Relaxed structures: R-3m SrZrN2(10-14) on P-3m1 Tm2O2S(0001)

2 cells of SrZrN2(10-14) on 4 of Tm2O2S(0001), with [1-210] along [1-100]; the film is strained by +4.7% and −4.8% in the plane and −0.2% along its normal. The learned potential PET-MAD placed the film on the substrate, for up to three pairs of terminations. DFT then relaxed up to 6 Å on each side of the interface, with the rest of the substrate held and the rest of the film rigid, and the same atoms of each slab alone.

The interface (40 N, 24 O, 12 S, 20 Sr, 24 Tm and 20 Zr atoms), relaxed in r2SCAN+rVV10:
140
Lattice="0 6.418 0 -7.4109 0 0 0 0 56" pbc="T T F"
O -3.706 2.14 6.622
O -0.001 2.14 6.622
O -5.559 5.349 6.622
O -1.853 5.349 6.622
Tm -5.56 1.07 7.244
Tm -1.854 1.07 7.244
Tm -3.707 4.279 7.244
Tm -0.002 4.279 7.244
S -3.707 0.001 9.143
S -0.001 0.001 9.143
S -5.559 3.21 9.143
S -1.854 3.21 9.143
Tm -3.708 2.139 11.032
Tm -0.002 2.139 11.032
Tm -5.56 5.348 11.032
Tm -1.855 5.348 11.032
O -5.558 1.07 11.652
O -1.853 1.07 11.652
O -3.705 4.279 11.652
O 0 4.279 11.652
O -3.705 2.139 13.325
O 0 2.139 13.325
O -5.558 5.348 13.325
O -1.853 5.348 13.325
Tm -5.558 1.07 13.89
Tm -1.853 1.07 13.89
Tm -3.705 4.279 13.89
Tm 0 4.279 13.89
S -3.705 0 15.726
S 0 0 15.726
S -5.558 3.209 15.726
S -1.853 3.209 15.726
Tm -3.705 2.139 17.561
Tm 0 2.139 17.561
Tm -5.558 5.348 17.561
Tm -1.853 5.348 17.561
O -5.558 1.07 18.126
O -1.853 1.07 18.126
O -3.705 4.279 18.126
O 0 4.279 18.126
O -3.712 2.135 19.797
O -0.002 2.143 19.792
O -5.559 5.349 19.808
O -1.851 5.351 19.796
Tm -5.571 1.073 20.36
Tm -1.85 1.077 20.357
Tm -3.701 4.27 20.363
Tm -0.004 4.28 20.371
S -0.043 0.035 22.218
S -5.574 3.174 22.214
S -1.838 3.228 22.2
S -3.689 6.412 22.184
Tm -3.575 2.144 23.904
Tm -5.675 5.347 23.854
Tm -1.927 5.37 24.089
Tm -7.27 2.167 24.526
O -5.305 0.995 24.634
O -3.869 4.242 24.604
O -0.118 4.334 24.616
O -1.768 1.038 24.769
N -7.07 2.341 26.8
Sr -4.806 0.753 26.994
Sr -4.547 4.002 26.97
Zr -1.168 0.797 27.273
Zr -0.996 4.073 27.327
N -6.969 5.642 27.252
N -2.588 5.56 27.26
N -2.719 2.391 27.404
N -1.163 4.005 29.449
N -1.228 0.814 29.451
Sr -6.423 2.395 29.514
Zr -2.812 2.384 29.545
Sr -6.445 5.616 29.614
Zr -2.834 5.605 29.617
N -4.361 0.778 29.708
N -4.361 4.024 29.7
N -2.913 2.4 31.87
N -2.913 5.609 31.87
Zr -4.487 0.787 32
Sr -0.788 0.8 32.008
Zr -4.487 3.996 32
Sr -0.788 4.009 32.008
N -6.074 2.417 32.145
N -6.074 5.626 32.145
N -4.594 0.796 34.302
N -4.594 4.005 34.302
Zr -6.168 2.392 34.432
Sr -2.469 2.405 34.441
Zr -6.168 5.601 34.432
Sr -2.469 5.614 34.441
N -0.344 0.812 34.577
N -0.344 4.021 34.577
N -6.274 2.4 36.735
N -6.274 5.609 36.735
Sr -4.149 0.8 36.873
Zr -0.438 0.787 36.864
Sr -4.149 4.009 36.873
Zr -0.438 3.996 36.864
N -2.024 2.417 37.009
N -2.024 5.626 37.009
N -0.544 0.796 39.167
N -0.544 4.005 39.167
Sr -5.83 2.405 39.305
Zr -2.118 2.392 39.296
Sr -5.83 5.614 39.305
Zr -2.118 5.601 39.296
N -3.705 0.812 39.441
N -3.705 4.021 39.441
N -2.225 2.4 41.599
N -2.225 5.609 41.599
Zr -3.799 0.787 41.728
Sr -0.1 0.8 41.737
Zr -3.799 3.996 41.728
Sr -0.1 4.009 41.737
N -5.385 2.417 41.873
N -5.385 5.626 41.873
N -3.906 0.796 44.031
N -3.906 4.005 44.031
Zr -5.479 2.392 44.16
Sr -1.78 2.405 44.169
Zr -5.479 5.601 44.16
Sr -1.78 5.614 44.169
N -7.066 0.812 44.305
N -7.066 4.021 44.305
N -5.603 2.404 46.486
N -5.603 5.613 46.486
Zr -7.128 0.799 46.603
Sr -3.538 0.795 46.574
Zr -7.128 4.008 46.603
Sr -3.538 4.004 46.574
N -1.365 2.406 46.699
N -1.365 5.615 46.699
N -7.318 0.799 48.812
Zr -1.522 2.402 48.8
N -7.318 4.008 48.812
Zr -1.522 5.611 48.8
N -3.029 0.797 48.988
N -3.029 4.006 48.988
Sr -5.254 2.4 49.192
Sr -5.254 5.609 49.192

The strained slab of R-3m SrZrN2(10-14) alone (40 N, 20 Sr and 20 Zr atoms), relaxed in r2SCAN+rVV10:
80
Lattice="0 6.418 0 -7.4109 0 0 0 0 35.84" pbc="T T F"
Sr -4.738 0.806 6.807
Sr -4.732 4.015 6.809
N -6.997 2.411 7.008
N -6.997 5.621 7.008
Zr -1.069 0.806 7.2
N -2.697 2.411 7.192
Zr -1.067 4.015 7.2
N -2.697 5.62 7.192
N -1.231 0.807 9.295
N -1.23 4.016 9.295
Sr -6.458 2.408 9.421
Zr -2.872 2.41 9.389
Sr -6.457 5.617 9.421
Zr -2.872 5.619 9.389
N -4.399 0.806 9.514
N -4.399 4.015 9.513
N -2.945 2.413 11.705
N -2.945 5.622 11.705
Zr -4.519 0.8 11.834
Sr -0.82 0.812 11.843
Zr -4.519 4.009 11.834
Sr -0.82 4.021 11.843
N -6.106 2.429 11.979
N -6.106 5.638 11.979
N -4.626 0.808 14.137
N -4.626 4.017 14.137
Zr -6.199 2.404 14.266
Sr -2.501 2.417 14.275
Zr -6.199 5.613 14.266
Sr -2.501 5.626 14.275
N -0.375 0.825 14.411
N -0.375 4.034 14.411
N -6.306 2.413 16.569
N -6.306 5.622 16.569
Sr -4.181 0.812 16.707
Zr -0.469 0.8 16.698
Sr -4.181 4.021 16.707
Zr -0.469 4.009 16.698
N -2.056 2.429 16.843
N -2.056 5.638 16.843
N -0.576 0.808 19.001
N -0.576 4.017 19.001
Sr -5.862 2.417 19.139
Zr -2.15 2.404 19.131
Sr -5.862 5.626 19.139
Zr -2.15 5.613 19.131
N -3.736 0.825 19.275
N -3.736 4.034 19.275
N -2.257 2.413 21.433
N -2.257 5.622 21.433
Zr -3.83 0.8 21.563
Sr -0.132 0.812 21.571
Zr -3.83 4.009 21.563
Sr -0.132 4.021 21.571
N -5.417 2.429 21.707
N -5.417 5.638 21.707
N -3.937 0.808 23.865
N -3.937 4.017 23.865
Zr -5.511 2.404 23.995
Sr -1.812 2.417 24.003
Zr -5.511 5.613 23.995
Sr -1.812 5.626 24.003
N -7.098 0.825 24.14
N -7.098 4.034 24.14
N -5.634 2.416 26.32
N -5.634 5.625 26.32
Zr -7.159 0.811 26.437
Sr -3.569 0.807 26.408
Zr -7.159 4.02 26.437
Sr -3.569 4.016 26.408
N -1.397 2.418 26.533
N -1.397 5.628 26.533
N -7.349 0.811 28.646
Zr -1.554 2.415 28.634
N -7.349 4.02 28.646
Zr -1.554 5.624 28.634
N -3.061 0.809 28.822
N -3.061 4.018 28.822
Sr -5.286 2.413 29.026
Sr -5.286 5.622 29.026
